Relaxed structures from a DFT study of interstitial O in amorphous In-Ga-Zn oxide (In:Ga:Zn = 3:2:1)

They can include metastable forms and reference structures, such as a clean host or a free molecule. Learned potentials proposed many of the starting structures, and made any amorphous part.

A periodic cell (Ga24In36O103Zn12), relaxed in r2SCAN:
175
Lattice="13.0751 0 0 0 13.0751 0 0 0 13.0751" pbc="T T T"
O 10.074 2.959 0.047
O 6.391 2.927 0.222
In 7.832 7.556 0.282
O 11.713 0.361 0.391
In 10.064 4.959 0.585
In 12.264 2.322 0.68
Zn 2.336 2.768 0.691
Zn 12.555 7.412 0.723
O 1.112 1.181 0.815
In 8.231 2.212 0.825
O 7.002 5.681 0.757
O 4.054 6.089 0.871
O 5.963 8.617 0.863
O 1.035 11.564 0.908
In 7.224 12.219 1.009
O 0.403 3.916 1.091
O 10.706 11.132 1.177
In 5.394 4.419 1.31
O 3.154 9.097 1.292
O 8.047 4.926 1.478
Ga 4.471 7.748 1.572
In 12.568 10.268 1.573
O 3.494 13.005 1.551
O 9.029 0.437 1.713
Ga 9.572 9.648 1.708
O 11.117 8.369 1.788
O 6.551 0.809 2.126
O 3.87 3.11 2.102
O 0.595 6.848 2.226
Ga 1.681 12.95 2.159
Zn 4.694 1.213 2.325
O 8.485 8.049 2.308
O 7.975 10.792 2.278
In 10.915 12.961 2.38
O 10.981 5.118 2.472
Ga 3.332 10.332 2.719
O 8.708 2.918 2.778
In 0.054 4.934 2.834
O 11.79 2.076 2.881
In 6.729 9.142 2.946
O 5.127 10.633 2.97
O 12.849 12.624 3.117
In 10.181 7.029 3.242
O 5.343 7.552 3.238
O 5.679 4.672 3.439
O 1.674 1.291 3.516
Zn 10.44 3.45 3.45
O 2.309 11.659 3.479
In 8.106 1.021 3.637
Zn 7.699 4.446 3.574
O 13.053 9.763 3.57
O 1.82 4.379 3.737
O 10.01 9.953 3.694
Ga 3.646 4.129 3.85
In 1.111 7.94 3.825
O 2.891 9.007 3.964
Ga 12.977 1.334 4.138
Zn 8.639 11.246 4.147
O 4.674 0.587 4.343
O 8.938 5.758 4.326
O 9.878 12.89 4.265
Ga 5.426 6.276 4.585
Ga 11.452 9.465 4.632
In 5.518 11.687 4.685
Ga 2.95 1.147 4.78
O 11.572 7.651 4.791
In 0.645 11.515 4.799
O 7.181 9.918 4.881
O 7.375 2.524 4.961
O 12.358 4.954 5.002
O 7.314 12.636 5.019
O 3.782 5.642 5.051
O 3.649 2.831 5.228
O 10.334 2.752 5.271
Zn 1.347 4.225 5.547
O 0.256 2.558 5.641
O 12.662 0.153 5.66
O 1.363 7.355 5.74
Ga 3.046 9.459 5.725
In 5.542 2.039 5.804
O 6.569 6.219 5.985
O 11.92 10.653 5.96
Ga 11.765 3.531 6.083
O 4.255 10.915 6.131
O 2.269 0.262 6.218
Ga 8.721 2.681 6.241
In 10.723 12.587 6.19
In 8.661 6.335 6.313
O 1.559 10.349 6.294
In 12.575 6.556 6.436
Ga 8.073 9.751 6.502
O 4.054 8.24 6.603
O 9.127 8.337 6.752
O 9.203 11.244 6.898
Zn 0.7 1.128 7.026
O 8.615 4.305 6.965
In 2.976 6.429 6.984
O 8.977 1.075 7.103
O 5.555 0.306 7.208
O 1.161 5.121 7.228
In 7.504 12.557 7.244
O 6.131 3.023 7.5
O 10.601 6.269 7.504
Zn 6.301 5.004 7.622
O 6.813 10.52 7.614
In 3.53 12.414 7.571
In 0.069 10.055 7.71
O 11.624 3.729 7.874
In 5.041 9.558 7.874
O 12.811 7.958 8.017
O 4.435 5.381 8.115
O 11.067 12.943 8.267
In 10.569 8.132 8.469
In 9.698 4.603 8.713
O 7.753 5.972 8.715
O 0.54 1.752 8.802
O 0.91 11.741 8.796
In 5.447 1.697 8.948
In 0.409 3.92 8.863
O 11.4 10.055 8.867
O 3.623 10.765 8.867
Zn 9.915 11.304 8.924
O 3.538 0.813 9.022
Ga 9.694 1.036 9.015
O 2.619 7.375 8.955
O 5.613 8.037 9.16
O 8.373 12.709 9.274
O 9.307 2.708 9.555
O 2.386 3.665 9.557
O 8.856 8.526 9.65
Ga 3.985 4.541 9.663
Ga 7.316 7.439 9.682
In 12.627 0.11 9.785
In 0.78 7.316 9.928
Ga 2.13 10.93 9.961
Ga 4.082 7.504 10.059
O 5.156 3.288 10.25
In 2.362 1.81 10.401
O 0.189 5.367 10.356
O 1.024 9.44 10.373
O 11.637 7.804 10.502
O 10.363 4.883 10.622
O 5.995 0.66 10.695
O 10.761 0.819 10.675
O 7.046 10.667 10.806
Ga 7.302 12.493 10.823
O 9.972 10.776 10.931
O 4.166 5.885 10.964
In 12.017 9.816 11.028
Zn 10.644 2.881 11.081
O 1.132 0.389 11.177
Ga 8.548 9.587 11.184
Ga 10.949 6.386 11.386
O 7.054 8.026 11.444
O 3.956 8.711 11.46
O 12.354 11.768 11.543
O 12.545 2.998 11.72
O 2.713 11.174 11.698
Zn 5.424 2.238 11.833
Ga 0.337 4.588 12.142
O 1.687 7.145 12.061
In 5.659 9.671 12.07
O 3.57 1.632 12.201
In 10.333 12.441 12.218
O 2.2 4.259 12.403
Ga 2.989 5.907 12.409
O 8.262 12.959 12.353
In 2.086 9.216 12.455
O 9.568 6.648 12.624
In 3.803 12.677 12.618
Ga 0.387 12.812 12.736
O 12.061 5.804 12.804
O 13.031 9.139 12.943
O 5.569 11.608 12.932
O 8.732 9.467 13.035

A periodic cell (Ga24In36O103Zn12), relaxed in HSE06:
175
Lattice="13.0751 0 0 0 13.0751 0 0 0 13.0751" pbc="T T T"
O 10.053 2.992 0.073
O 6.374 2.925 0.253
In 7.829 7.537 0.272
O 11.7 0.367 0.378
In 10.101 4.982 0.61
In 12.234 2.324 0.693
Zn 12.563 7.425 0.744
O 1.1 1.213 0.829
O 7.024 5.654 0.766
In 8.223 2.29 0.88
Zn 2.166 2.931 0.944
O 4.062 6.094 0.869
O 5.965 8.607 0.856
O 1.02 11.599 0.892
In 7.24 12.237 0.99
O 0.345 3.902 1.206
O 10.705 11.131 1.195
In 5.379 4.429 1.313
O 3.153 9.096 1.292
O 8.059 4.926 1.46
Ga 4.473 7.754 1.569
In 12.572 10.3 1.555
O 3.484 12.999 1.551
O 9.015 0.488 1.707
Ga 9.569 9.636 1.693
O 11.1 8.356 1.788
O 6.54 0.787 2.132
O 3.852 3.139 2.131
Ga 1.674 12.956 2.146
O 7.971 10.795 2.249
Zn 4.683 1.208 2.317
O 0.587 6.863 2.265
O 8.467 8.045 2.289
In 10.893 12.97 2.365
O 10.96 5.132 2.506
Ga 3.324 10.321 2.723
O 8.68 2.934 2.83
O 11.754 2.037 2.883
In 0.03 4.98 2.902
In 6.73 9.147 2.926
O 5.115 10.619 2.979
O 12.826 12.617 3.104
O 5.338 7.565 3.235
In 10.162 7.061 3.257
O 5.688 4.695 3.426
O 1.666 1.275 3.523
Zn 10.437 3.427 3.458
Zn 7.71 4.517 3.547
O 13.034 9.764 3.543
O 2.281 11.643 3.456
In 8.086 1.008 3.638
O 1.819 4.38 3.741
O 9.982 9.905 3.693
In 1.1 7.966 3.849
Ga 3.643 4.143 3.875
O 2.879 9.013 3.979
Ga 12.963 1.316 4.127
Zn 8.635 11.23 4.126
O 4.669 0.581 4.347
O 8.913 5.824 4.343
O 9.87 12.877 4.25
Ga 5.424 6.287 4.577
Ga 11.445 9.464 4.612
In 5.517 11.687 4.667
Ga 2.95 1.143 4.781
O 11.575 7.656 4.793
In 0.627 11.504 4.769
O 7.181 9.899 4.859
O 7.373 2.463 4.991
O 12.36 4.952 5.027
O 7.31 12.609 5.002
O 3.79 5.648 5.062
O 3.66 2.822 5.222
O 10.342 2.749 5.286
O 12.667 0.134 5.642
O 0.245 2.545 5.625
Zn 1.343 4.213 5.553
O 1.344 7.305 5.728
Ga 3.054 9.499 5.729
In 5.539 2.034 5.808
O 11.911 10.648 5.938
O 6.553 6.221 5.983
Ga 11.771 3.52 6.094
O 4.261 10.938 6.122
O 2.301 0.267 6.232
Ga 8.723 2.675 6.241
In 10.727 12.57 6.167
In 8.633 6.335 6.342
O 1.523 10.33 6.256
In 12.565 6.555 6.445
Ga 8.063 9.744 6.479
O 4.021 8.271 6.631
O 9.091 8.326 6.788
O 9.2 11.235 6.855
Zn 0.711 1.113 7.005
O 8.658 4.303 6.958
In 2.965 6.445 6.994
O 8.974 1.071 7.108
O 5.599 0.321 7.206
O 1.188 5.106 7.237
In 7.524 12.546 7.223
O 6.111 3.049 7.48
O 10.603 6.282 7.505
Zn 6.26 5.027 7.626
O 6.8 10.518 7.585
In 3.596 12.445 7.563
In 0.053 10.052 7.686
O 11.664 3.755 7.876
In 5.041 9.559 7.891
O 12.816 7.96 8.013
O 4.396 5.383 8.135
O 11.084 12.941 8.235
In 10.562 8.125 8.477
In 9.735 4.596 8.696
O 7.74 5.979 8.692
O 0.551 1.745 8.777
O 11.396 10.034 8.847
O 3.62 10.787 8.845
O 0.883 11.708 8.806
In 5.494 1.732 8.942
In 0.455 3.902 8.852
Zn 9.941 11.302 8.906
O 3.591 0.847 8.984
Ga 9.71 1.025 8.996
O 2.614 7.378 8.967
O 5.605 8.036 9.167
O 8.423 12.666 9.248
O 9.348 2.704 9.532
O 2.386 3.641 9.643
Ga 3.981 4.53 9.683
Ga 7.312 7.429 9.684
O 8.871 8.484 9.683
In 12.638 0.117 9.766
In 0.776 7.315 9.92
Ga 2.127 10.908 9.943
Ga 4.075 7.5 10.071
O 5.189 3.309 10.25
O 0.21 5.36 10.333
In 2.423 1.761 10.411
O 1.026 9.424 10.375
O 11.649 7.805 10.51
O 6.145 0.709 10.627
O 10.776 0.809 10.65
O 10.364 4.905 10.6
O 7.066 10.64 10.792
Ga 7.351 12.463 10.794
O 10.007 10.748 10.931
O 4.136 5.881 10.977
In 12.04 9.818 11.016
Zn 10.623 2.892 11.087
O 1.096 0.438 11.173
Ga 8.574 9.578 11.184
Ga 10.936 6.397 11.388
O 7.041 7.994 11.447
O 3.969 8.732 11.453
O 12.365 11.768 11.536
O 2.684 11.17 11.684
Zn 5.477 2.211 11.812
O 12.501 3.028 11.773
O 3.674 1.505 12.098
Ga 0.318 4.606 12.103
O 1.694 7.16 12.052
In 5.688 9.652 12.065
In 10.359 12.435 12.184
O 8.299 12.867 12.338
Ga 2.971 5.911 12.424
In 2.093 9.214 12.444
O 2.138 4.292 12.503
O 9.569 6.631 12.631
In 3.805 12.619 12.642
Ga 0.379 12.847 12.727
O 12.069 5.817 12.801
O 5.591 11.59 12.917
O 13.047 9.152 12.957
O 8.742 9.431 13.023

A periodic cell (Ga24In36O103Zn12, charge -1, net moment 1 μB), relaxed in r2SCAN:
175
Lattice="13.0751 0 0 0 13.0751 0 0 0 13.0751" pbc="T T T"
O 10.16 3.03 0.075
In 7.726 7.364 0.223
O 11.687 0.38 0.395
O 6.25 2.567 0.6
In 10.11 5.059 0.623
In 12.259 2.351 0.687
Zn 2.347 2.79 0.68
Zn 12.62 7.442 0.683
O 1.1 1.219 0.821
O 5.935 8.569 0.843
O 1.039 11.603 0.916
In 8.317 2.521 0.967
O 3.933 6.093 0.967
In 7.245 12.235 1.028
O 0.386 3.954 1.103
O 10.648 11.147 1.183
In 5.499 4.497 1.324
O 3.13 9.114 1.25
O 8.113 4.763 1.35
In 12.536 10.306 1.549
O 3.516 0.047 1.558
Ga 4.426 7.752 1.575
Ga 9.524 9.583 1.589
O 8.905 0.574 1.718
O 11.12 8.396 1.703
O 3.895 3.21 2.15
O 0.583 6.89 2.234
O 8.448 7.943 2.199
O 8.007 10.732 2.24
Ga 1.706 12.996 2.155
Zn 4.773 1.354 2.267
In 10.84 13.011 2.35
O 10.976 5.175 2.527
O 6.356 0.269 2.572
Ga 3.286 10.305 2.692
O 11.74 2.091 2.877
In 0.031 4.982 2.852
In 6.738 9.099 2.919
O 5.088 10.545 2.949
O 8.682 2.906 3.017
O 12.798 12.652 3.106
O 5.332 7.546 3.223
In 10.205 7.171 3.263
O 5.835 4.736 3.418
Zn 7.834 4.672 3.378
O 1.627 1.314 3.522
Zn 10.454 3.502 3.524
O 13.03 9.822 3.544
O 2.32 11.683 3.452
In 8.05 0.944 3.72
O 9.968 9.719 3.713
Ga 3.584 4.185 3.83
O 1.767 4.421 3.765
In 1.025 7.966 3.879
O 2.833 9.006 3.942
Ga 12.922 1.333 4.129
Zn 8.636 11.112 4.13
O 9.849 12.781 4.23
O 8.978 5.889 4.34
O 4.59 0.782 4.431
In 5.458 11.935 4.389
Ga 5.483 6.274 4.565
Ga 11.469 9.488 4.653
Ga 2.859 1.265 4.83
O 11.74 7.672 4.757
O 7.285 9.735 4.847
In 0.636 11.547 4.771
O 12.306 4.923 5.026
O 3.83 5.654 5.018
O 7.32 2.313 5.128
O 7.324 12.469 5.077
O 10.381 2.672 5.306
O 3.508 2.958 5.311
O 0.273 2.536 5.65
Zn 1.408 4.168 5.599
Ga 3.131 9.583 5.65
O 12.627 0.157 5.661
O 1.374 7.26 5.735
In 5.442 2.148 5.913
O 6.57 6.251 6.013
O 11.928 10.67 5.966
O 4.331 11.027 6.001
Ga 11.787 3.5 6.119
O 2.253 0.284 6.242
Ga 8.747 2.626 6.237
O 1.568 10.349 6.233
In 10.689 12.594 6.2
In 8.662 6.327 6.351
In 12.595 6.507 6.454
O 4.045 8.299 6.548
Ga 8.11 9.708 6.479
O 9.207 8.319 6.754
O 8.654 4.267 6.933
O 9.231 11.207 6.926
Zn 0.664 1.098 7.047
In 2.979 6.473 6.969
O 9.021 1.016 7.11
In 7.488 12.508 7.23
O 5.595 0.373 7.287
O 1.173 5.092 7.257
O 10.635 6.237 7.516
In 3.616 12.455 7.52
O 6.013 3.117 7.606
Zn 6.257 5.074 7.641
O 6.859 10.463 7.619
In 0.107 10.058 7.69
In 5.068 9.558 7.826
O 11.645 3.681 7.908
O 12.838 7.959 7.998
O 4.403 5.433 8.166
O 11.081 12.919 8.289
In 10.609 8.124 8.458
In 9.72 4.563 8.693
O 7.775 5.976 8.665
O 0.556 1.738 8.82
O 3.637 10.777 8.787
O 0.917 11.745 8.789
In 0.434 3.902 8.892
O 2.623 7.431 8.928
O 11.441 10.052 8.86
Zn 9.915 11.267 8.915
Ga 9.691 1.006 9.028
In 5.475 1.707 9.046
O 3.575 0.776 9.07
O 5.614 8.007 9.095
O 8.363 12.69 9.28
O 9.295 2.686 9.559
O 2.428 3.633 9.557
Ga 7.321 7.441 9.64
O 8.88 8.501 9.624
Ga 4.007 4.537 9.711
In 12.629 0.099 9.792
In 0.8 7.323 9.92
Ga 2.173 10.947 9.923
Ga 4.093 7.51 10.031
In 2.372 1.788 10.414
O 5.185 3.306 10.366
O 0.233 5.369 10.358
O 1.054 9.459 10.357
O 11.675 7.794 10.484
O 10.41 4.866 10.584
O 10.763 0.822 10.687
O 6.042 0.682 10.784
O 7.028 10.633 10.763
Ga 7.302 12.452 10.833
O 9.982 10.725 10.92
O 4.125 5.914 10.976
In 12.036 9.817 11.002
Zn 10.66 2.881 11.084
O 1.116 0.398 11.193
Ga 8.534 9.543 11.165
Ga 10.952 6.382 11.354
O 7.042 8.022 11.385
O 3.964 8.743 11.412
O 12.351 11.768 11.561
O 12.573 3 11.71
O 2.739 11.207 11.666
Zn 5.454 2.253 11.949
Ga 0.342 4.597 12.148
O 1.673 7.166 12.07
In 5.68 9.657 12.08
O 3.568 1.645 12.222
In 10.339 12.413 12.199
O 2.2 4.271 12.409
Ga 2.979 5.929 12.447
In 2.099 9.243 12.414
O 8.29 12.806 12.355
O 9.567 6.668 12.561
In 3.829 12.685 12.639
O 12.071 5.833 12.787
Ga 0.373 12.84 12.75
O 13.046 9.187 12.922
O 5.584 11.604 12.936
O 6.574 5.61 13.046
O 8.654 9.372 12.995

A periodic cell (Ga24In36O103Zn12, charge -1, net moment 1 μB), relaxed in HSE06:
175
Lattice="13.0751 0 0 0 13.0751 0 0 0 13.0751" pbc="T T T"
O 6.575 5.622 0.01
O 10.127 3.041 0.096
In 7.743 7.369 0.23
O 11.674 0.383 0.385
O 6.235 2.594 0.598
In 12.22 2.352 0.7
In 10.111 5.056 0.652
Zn 12.608 7.445 0.713
O 1.088 1.252 0.836
O 5.942 8.57 0.84
O 1.029 11.638 0.898
In 8.292 2.55 0.994
Zn 2.134 2.999 1.001
O 3.94 6.102 0.96
In 7.254 12.233 1.015
O 10.662 11.141 1.195
O 0.325 3.919 1.257
In 5.472 4.496 1.325
O 3.131 9.112 1.256
O 8.111 4.777 1.352
In 12.552 10.336 1.537
O 3.509 0.031 1.553
Ga 4.436 7.758 1.569
Ga 9.534 9.578 1.593
O 8.892 0.594 1.713
O 11.105 8.375 1.717
Ga 1.703 13.003 2.137
Zn 4.762 1.358 2.212
O 3.861 3.236 2.168
O 8.436 7.949 2.199
O 8.005 10.732 2.222
O 0.573 6.898 2.273
In 10.821 13.006 2.34
O 6.353 0.28 2.538
O 10.95 5.173 2.555
Ga 3.288 10.299 2.7
O 11.696 2.037 2.88
In 0.001 5.027 2.937
In 6.74 9.107 2.91
O 8.642 2.909 3.035
O 5.085 10.549 2.956
O 12.778 12.635 3.098
O 5.332 7.561 3.221
In 10.18 7.18 3.276
Zn 7.825 4.703 3.365
O 5.8 4.752 3.41
O 2.296 11.67 3.428
O 1.62 1.304 3.52
Zn 10.431 3.46 3.509
O 13.028 9.811 3.521
In 8.034 0.934 3.708
O 9.967 9.714 3.701
O 1.788 4.441 3.761
Ga 3.604 4.214 3.862
In 1.042 7.984 3.893
O 2.838 9.019 3.964
Ga 12.91 1.31 4.114
Zn 8.633 11.106 4.118
O 9.838 12.784 4.222
O 4.592 0.79 4.418
O 8.943 5.928 4.352
In 5.443 11.951 4.372
Ga 5.478 6.297 4.567
Ga 11.471 9.481 4.625
In 0.624 11.535 4.743
Ga 2.863 1.271 4.819
O 11.719 7.672 4.764
O 7.306 9.709 4.83
O 12.328 4.934 5.049
O 3.837 5.677 5.048
O 7.308 12.454 5.048
O 7.329 2.276 5.143
O 10.385 2.688 5.313
O 3.529 2.956 5.302
O 12.631 0.142 5.643
O 0.266 2.53 5.624
Zn 1.416 4.16 5.592
O 1.363 7.248 5.732
Ga 3.13 9.616 5.666
In 5.451 2.136 5.902
O 11.922 10.663 5.94
O 6.561 6.251 6.011
O 4.323 11.055 5.984
Ga 11.798 3.499 6.115
O 2.284 0.298 6.24
Ga 8.753 2.625 6.239
O 1.54 10.349 6.212
In 10.694 12.581 6.178
In 8.642 6.321 6.368
In 12.593 6.519 6.46
Ga 8.099 9.697 6.468
O 4.018 8.335 6.589
O 9.164 8.302 6.803
O 8.688 4.266 6.935
O 9.225 11.199 6.881
Zn 0.677 1.087 7.021
In 2.975 6.492 6.986
O 9.027 1.01 7.102
In 7.506 12.501 7.199
O 5.635 0.38 7.27
O 1.207 5.086 7.253
O 10.642 6.249 7.514
In 3.662 12.477 7.501
O 6 3.131 7.573
Zn 6.228 5.089 7.648
O 6.84 10.466 7.589
In 0.083 10.058 7.667
O 11.69 3.713 7.898
In 5.068 9.557 7.864
O 12.84 7.963 7.998
O 4.378 5.437 8.19
O 11.102 12.915 8.258
In 10.6 8.112 8.47
In 9.765 4.559 8.677
O 7.76 5.978 8.658
O 0.566 1.731 8.79
O 11.432 10.029 8.845
O 3.634 10.8 8.771
O 0.892 11.712 8.799
In 0.487 3.885 8.864
O 2.619 7.428 8.947
Zn 9.937 11.264 8.896
O 3.618 0.817 9.005
Ga 9.713 0.992 9.007
In 5.513 1.735 9.023
O 5.609 8.01 9.122
O 8.419 12.646 9.249
O 9.348 2.68 9.527
O 2.424 3.614 9.647
Ga 4.006 4.523 9.727
Ga 7.324 7.43 9.651
O 8.895 8.464 9.66
In 12.64 0.105 9.775
In 0.792 7.323 9.912
Ga 2.164 10.917 9.906
Ga 4.086 7.494 10.053
O 0.243 5.36 10.318
In 2.435 1.735 10.416
O 5.214 3.317 10.352
O 1.049 9.44 10.36
O 11.681 7.792 10.499
O 10.4 4.888 10.573
O 6.208 0.736 10.696
O 10.776 0.806 10.664
O 7.055 10.616 10.759
Ga 7.36 12.431 10.803
O 10.014 10.703 10.926
O 4.096 5.898 10.996
In 12.054 9.818 10.997
Zn 10.636 2.889 11.089
O 1.082 0.446 11.186
Ga 8.562 9.536 11.173
Ga 10.94 6.389 11.369
O 7.045 8.003 11.398
O 3.978 8.748 11.417
O 12.364 11.768 11.554
O 2.706 11.186 11.654
O 12.522 3.027 11.766
Zn 5.502 2.203 11.912
O 3.689 1.484 12.087
Ga 0.316 4.615 12.085
O 1.677 7.176 12.05
In 5.708 9.639 12.072
In 10.363 12.406 12.174
In 2.102 9.231 12.409
O 8.319 12.743 12.35
O 2.119 4.306 12.521
Ga 2.953 5.929 12.462
O 9.574 6.649 12.588
In 3.819 12.609 12.661
Ga 0.366 12.878 12.743
O 12.081 5.829 12.789
O 13.059 9.19 12.943
O 5.602 11.583 12.919
O 8.679 9.349 12.995

A periodic cell (Ga24In36O103Zn12, charge -1, net moment 1 μB), relaxed in HSE06:
175
Lattice="13.0751 0 0 0 13.0751 0 0 0 13.0751" pbc="T T T"
O 6.404 2.843 0.226
In 7.827 7.454 0.186
O 11.675 0.425 0.417
In 8.132 1.756 0.548
Zn 2.301 2.862 0.739
Zn 12.616 7.401 0.736
O 1.133 1.215 0.827
In 12.236 2.386 0.758
O 4.153 6.105 0.811
O 6.035 8.633 0.824
In 9.214 4.748 0.941
O 7.254 5.597 0.908
O 0.991 11.644 0.886
O 0.493 3.925 1.043
O 10.674 11.157 1.164
In 5.591 4.469 1.291
O 3.216 9.129 1.278
Ga 4.529 7.776 1.518
In 12.56 10.262 1.536
In 6.322 11.736 1.464
O 3.587 12.975 1.482
Ga 9.588 9.593 1.65
O 11.184 8.419 1.729
O 3.924 3.083 1.974
O 6.606 0.636 2.052
O 9.326 1.032 2.064
Ga 1.74 12.968 2.122
Zn 4.729 1.282 2.248
O 0.531 6.803 2.308
O 8.566 8.002 2.255
O 7.927 10.745 2.267
O 10.904 5.133 2.381
In 10.891 12.86 2.422
O 8.48 3.634 2.628
In 13.053 4.86 2.785
Ga 3.291 10.285 2.776
O 11.965 2.405 2.935
O 5.157 10.662 2.947
In 6.889 8.958 3.041
O 12.82 12.762 3.107
In 10.358 7.053 3.175
O 5.337 7.567 3.24
Zn 10.283 3.422 3.352
O 5.466 4.692 3.374
O 0.086 9.871 3.425
O 1.742 1.265 3.512
O 2.324 11.692 3.453
O 1.816 4.293 3.629
In 8.069 0.938 3.654
Ga 3.639 4.069 3.743
O 10.038 9.91 3.683
In 0.881 8.02 3.861
O 2.824 8.955 3.942
Zn 7.636 4.706 4.045
Ga 13.033 1.379 4.109
Zn 8.643 11.157 4.174
O 4.761 0.494 4.286
O 9.887 12.785 4.32
O 9.053 6.093 4.445
Ga 5.263 6.233 4.551
Ga 3.041 1.052 4.737
O 11.812 7.723 4.734
In 0.568 11.447 4.705
In 5.558 11.554 4.823
O 7.443 2.466 4.906
O 7.216 9.867 4.916
O 12.411 5.011 4.999
O 7.318 12.592 5.017
O 3.75 2.762 5.112
O 3.658 5.594 5.082
Ga 10.94 9.315 5.138
O 10.316 2.782 5.209
Zn 1.364 4.238 5.444
O 12.711 0.129 5.644
O 0.257 2.572 5.633
O 6.66 5.685 5.61
In 5.582 1.973 5.765
O 1.448 7.552 5.796
Ga 2.859 9.217 5.751
Ga 11.762 3.567 6.001
O 11.923 10.639 5.98
O 4.197 10.78 6.098
Ga 8.749 2.69 6.237
In 10.787 12.521 6.213
O 2.402 0.325 6.265
O 1.546 10.391 6.277
In 8.59 6.572 6.389
In 12.651 6.593 6.427
O 9.725 8.691 6.42
O 4.092 8.125 6.532
Ga 8.07 9.628 6.652
O 8.658 4.325 6.939
Zn 0.767 1.116 6.965
In 3.023 6.36 7.014
O 9.212 11.267 6.983
O 9 1.112 7.143
O 1.197 5.144 7.138
O 5.559 0.272 7.162
O 7.318 8.04 7.277
In 7.543 12.576 7.258
O 6.239 2.888 7.471
O 10.524 6.369 7.501
O 6.746 10.677 7.533
In 3.564 12.297 7.549
Zn 6.433 4.867 7.593
In 5.141 9.443 7.715
In 0.101 10.059 7.702
O 11.649 3.812 7.795
O 12.828 7.934 8.04
O 4.568 5.358 8.072
O 11.112 12.94 8.295
In 10.69 8.149 8.55
O 0.562 1.756 8.746
In 0.476 3.911 8.748
In 9.743 4.718 8.656
O 7.791 5.876 8.782
O 3.627 10.622 8.793
O 0.949 11.726 8.802
In 5.46 1.61 8.932
O 11.498 10.082 8.926
Zn 9.904 11.224 8.935
Ga 9.724 0.989 8.986
O 2.607 7.28 8.956
O 3.599 0.652 9.068
Ga 7.345 7.6 9.249
O 5.55 8.177 9.286
O 8.423 12.727 9.321
O 2.481 3.606 9.387
O 9.327 2.702 9.549
O 8.895 8.715 9.46
Ga 4.054 4.528 9.608
In 12.689 0.109 9.746
Ga 2.163 10.816 9.889
In 0.777 7.254 9.982
Ga 4.046 7.499 10.066
O 5.187 3.24 10.178
In 2.408 1.792 10.312
O 0.3 5.272 10.278
O 1.011 9.372 10.323
O 10.457 4.845 10.546
O 11.545 7.748 10.587
O 6.119 0.701 10.7
O 10.764 0.98 10.651
O 4.199 5.857 10.916
O 7.163 10.728 10.899
Ga 7.4 12.538 10.918
In 12.057 9.807 11.046
O 10.011 10.78 10.957
O 1.07 0.528 11.188
Zn 10.609 2.972 11.161
Ga 8.603 9.531 11.163
O 7.22 8.058 11.299
O 3.956 8.701 11.474
O 12.335 11.835 11.511
Ga 10.927 6.269 11.572
O 2.59 11.157 11.639
Zn 5.41 2.25 11.804
O 12.446 3.034 11.83
In 5.74 9.557 11.903
O 1.79 7.148 12.018
O 3.588 1.567 12.077
Ga 0.378 4.578 12.122
In 10.367 12.439 12.222
O 2.246 4.239 12.321
O 8.376 0.001 12.43
Ga 3.054 5.875 12.385
In 2.123 9.204 12.461
In 3.674 12.651 12.518
O 12.307 5.91 12.704
Ga 0.349 12.909 12.742
O 9.581 6.383 12.803
O 5.381 11.476 12.789
O 0.014 9.17 12.914
O 9.783 2.982 13.044
O 8.892 9.285 12.983
